Relaxed structures from a DFT study of a free-standing (010) film of 4 cation layers cut from polar orthorhombic (Pca21) Hf0.5Zr0.5O2; polar axis c, Hf and Zr in alternate planes, with 2 × (O replaced by 2 F) on each face per 27 Å² cell

They can include metastable forms, forms that only their symmetry keeps from distorting, and reference structures, such as a clean host or a free molecule. Many lattices were held, and may come from another functional. Learned potentials proposed many of the starting structures, and made any amorphous part.

A film (8 F, 4 Hf, 12 O and 4 Zr atoms), relaxed in r2SCAN+rVV10:
28
Lattice="5.0614 0 0 -0.0189 5.2481 0 0 0 24.4" pbc="T T F"
F 3.941 3.036 6.986
F 0.891 4.866 7.041
F 3.364 0.508 8.041
F 1.538 2.147 8.088
Hf 1.338 0.157 8.782
Zr 3.662 2.501 8.752
O 5.034 3.871 9.691
O 2.497 4.002 9.753
O 5.029 1.283 9.95
O 2.498 1.331 10.273
Hf 1.201 2.764 11.062
Zr 3.783 5.121 11.124
O 2.976 3.366 12.126
O 0.477 4.451 12.136
O 0.486 1.777 12.675
O 3.067 0.726 12.808
Zr 3.846 2.512 13.743
Hf 1.321 0.086 13.775
O 0.296 3.592 14.75
O 2.79 4.258 14.811
O 5.047 0.993 15.12
O 2.492 1.619 15.114
Zr 3.568 0.071 16.317
Hf 1.041 2.542 16.297
F 0.011 4.225 17.213
F 2.516 3.604 17.26
F 2.04 0.936 17.414
F 4.597 1.71 17.412

A film (8 F, 4 Hf, 12 O and 4 Zr atoms), relaxed in r2SCAN+rVV10:
28
Lattice="5.0614 0 0 -0.0189 5.2481 0 0 0 24.1" pbc="T T F"
F 2.178 3.656 6.984
F 4.726 4.205 6.979
F 2.494 1.159 7.384
F 5.041 1.418 7.393
Zr 3.654 2.782 8.178
Hf 1.113 5.059 8.179
O 0.373 3.362 9.212
O 2.892 4.517 9.192
O 0.467 0.7 9.873
O 2.977 1.937 9.885
Zr 3.685 0.134 10.863
Hf 1.145 2.452 10.872
O 2.403 3.814 11.876
O 4.951 4.026 11.869
O 2.413 1.19 12.224
O 4.96 1.402 12.231
Zr 3.676 2.758 13.237
Hf 1.136 5.076 13.228
O 0.458 3.324 14.226
O 2.968 4.561 14.215
O 0.383 0.738 14.888
O 2.902 1.893 14.908
Zr 3.664 0.158 15.922
Hf 1.124 2.436 15.921
F 2.485 3.784 16.716
F 5.032 4.042 16.707
F 2.188 1.033 17.116
F 4.737 1.581 17.121
